Relaxed point defects in Cd4SeS3 (Pmn21)

Each is one defect in a periodic cell, named by the atoms that it adds and removes. Nearby atoms may have rearranged, and its site needn't be the most stable one. Unless it was free, the lattice is the bulk crystal's, which may come from another functional.

One interstitial Cl atom (Cd24ClS18Se6, charge -1), relaxed in r2SCAN:
49
Lattice="0 7.2862 -6.8428 8.4139 0 -6.8428 -8.4139 -7.2862 -6.8428" pbc="T T T"
Cd 0.076 -1.226 -17.117
Cd 2.153 2.42 -17.145
Se -0.221 1.363 -16.488
S -2.071 -2.418 -16.32
Cl 2.118 -0.004 -14.922
Cd -2.105 -2.444 -13.77
Cd 2.072 -2.443 -13.801
Cd 4.171 1.245 -13.776
Cd -4.234 1.299 -13.759
Cd 0.065 1.135 -13.728
Cd 6.401 4.783 -13.74
Cd -0.007 -6.09 -13.595
S -2.161 -4.85 -12.978
S -2.043 2.372 -12.997
Se -4.245 -1.193 -12.857
S -0.075 -1.324 -12.815
S 2.105 2.519 -12.799
Cd -6.306 -4.983 -10.451
Cd -1.997 2.528 -10.475
Cd -2.338 -4.679 -10.447
Cd -0.026 -1.324 -10.303
Cd 2.192 2.502 -10.293
Cd 6.276 2.475 -10.337
Cd 4.243 -1.243 -10.172
Cd -4.319 -1.081 -10.176
Cd 4.255 6.097 -10.232
S -6.311 -2.655 -9.607
S -4.021 1.409 -9.579
S -4.243 -6.063 -9.472
S -2.203 -2.345 -9.458
Se 0.05 1.2 -9.475
S 4.228 1.221 -9.495
S 2.104 -2.441 -9.443
S -2.041 4.851 -9.433
S 2.141 4.892 -9.435
Cd 4.182 1.258 -6.972
Cd -2.004 -2.51 -6.931
Cd 2.083 -2.449 -6.904
Cd 2.037 4.822 -6.888
Cd -0.059 1.156 -6.843
S 2.064 2.381 -6.142
S -6.322 -4.842 -6.037
S 0.022 -1.25 -6.038
Se 4.251 -1.212 -6.043
S -2.12 2.402 -6.038
S 0 6.044 -6.009
Se -4.091 -1.298 -5.937
Cd 0.03 -1.291 -3.494
Se -0.038 1.173 -2.582

One interstitial Cl atom (Cd24ClS18Se6, charge +1), relaxed in r2SCAN:
49
Lattice="0 7.2862 -6.8428 8.4139 0 -6.8428 -8.4139 -7.2862 -6.8428" pbc="T T T"
Cd -0.074 -1.218 -17.263
Cd 2.117 2.567 -17.244
S -2.137 -2.395 -16.368
Se -0.005 1.256 -16.351
Cd 1.77 -2.63 -14.118
Cd -4.246 1.308 -13.852
Cd 4.183 1.517 -13.913
Cd -2.099 -2.446 -13.82
Cd -0.019 -6.088 -13.67
Cd -0.007 1.138 -13.717
Cd 6.439 4.727 -13.674
S -0.011 -1.28 -12.956
Se -4.239 -1.184 -12.981
S -2.108 2.392 -12.964
S -2.077 -4.814 -12.897
S 2.073 2.338 -12.835
Cl 3.368 -1.56 -11.736
Cd -6.294 -4.857 -10.456
Cd -2.161 -4.783 -10.362
Cd 0.038 -1.279 -10.407
Cd -2.178 2.482 -10.432
Cd -4.243 -1.142 -10.349
Cd 2.126 2.433 -10.286
Cd 6.253 2.481 -10.32
Cd 4.187 6.124 -10.267
S -6.37 -2.429 -9.738
S -4.232 -6.012 -9.552
S -2.125 -2.366 -9.579
S -4.251 1.302 -9.596
Se -0.059 1.199 -9.513
S 2.095 4.866 -9.54
S 4.205 1.334 -9.366
S -2.083 4.797 -9.389
S 1.992 -2.454 -9.241
Cd 4.226 -1.157 -9.205
Cd -1.873 -2.593 -7.063
Cd 2.035 4.825 -6.992
Se -4.189 -1.201 -6.905
Cd -0.043 1.129 -6.879
Cd 4.196 1.4 -6.812
Cd 1.954 -2.529 -6.679
S -6.332 -4.829 -6.105
Se 4.212 -1.214 -6.131
S 2.009 2.43 -6.134
S 0.008 6.068 -6.104
S -0.075 -1.238 -5.964
S -2.115 2.356 -6.018
Cd -0.045 -1.256 -3.418
Se -0.013 1.243 -2.623

One interstitial Cl atom (Cd24ClS18Se6, atomic moments summing to 0.7 μB), relaxed in r2SCAN:
49
Lattice="0 7.2862 -6.8428 8.4139 0 -6.8428 -8.4139 -7.2862 -6.8428" pbc="T T T"
Cd 2.264 2.557 -17.359
Cd 0.061 -1.383 -17.331
Se -0.142 1.345 -17.345
S -2.022 -2.412 -16.314
Cl 1.278 0.382 -15.154
Cd 2.013 -2.37 -13.901
Cd -2.024 -2.422 -13.776
Cd -4.161 1.249 -13.808
Cd 4.131 1.276 -13.779
Cd 6.379 4.715 -13.839
Cd 0.042 -6.105 -13.532
S -2.153 -4.826 -12.987
Cd 0.083 1.075 -13.017
Se -4.186 -1.216 -12.873
S -2.045 2.376 -12.913
S 2.18 2.479 -12.665
S -0.006 -1.438 -12.628
Cd -6.282 -4.93 -10.366
Cd -2.39 -4.596 -10.438
Cd -2.103 2.468 -10.357
Cd 6.302 2.47 -10.344
Cd 4.308 6.091 -10.254
Cd 4.198 -1.188 -10.23
Cd -4.242 -1.099 -10.223
Cd 2.253 2.507 -10.151
Cd 0.027 -1.386 -10.106
S -6.265 -2.529 -9.605
S -4.187 -6.063 -9.501
Se 0.041 1.201 -9.457
S -4.162 1.326 -9.499
S -2.096 4.856 -9.529
S 2.168 -2.481 -9.357
S -2.188 -2.356 -9.357
S 4.282 1.216 -9.435
S 2.184 4.92 -9.448
Cd 4.202 1.208 -6.906
Cd 2.119 4.756 -6.918
Cd -2.059 -2.48 -6.82
Cd 2.077 -2.496 -6.809
Cd -0.026 1.15 -6.801
S -6.21 -4.787 -6.223
S 0.021 5.94 -6.192
S 2.099 2.358 -6.073
S 0.013 -1.267 -6.005
Se 4.28 -1.27 -6.043
Se -4.238 -1.223 -6.033
S -2.124 2.367 -6.05
Cd 0.043 -1.275 -3.446
Se -0.013 1.198 -2.546
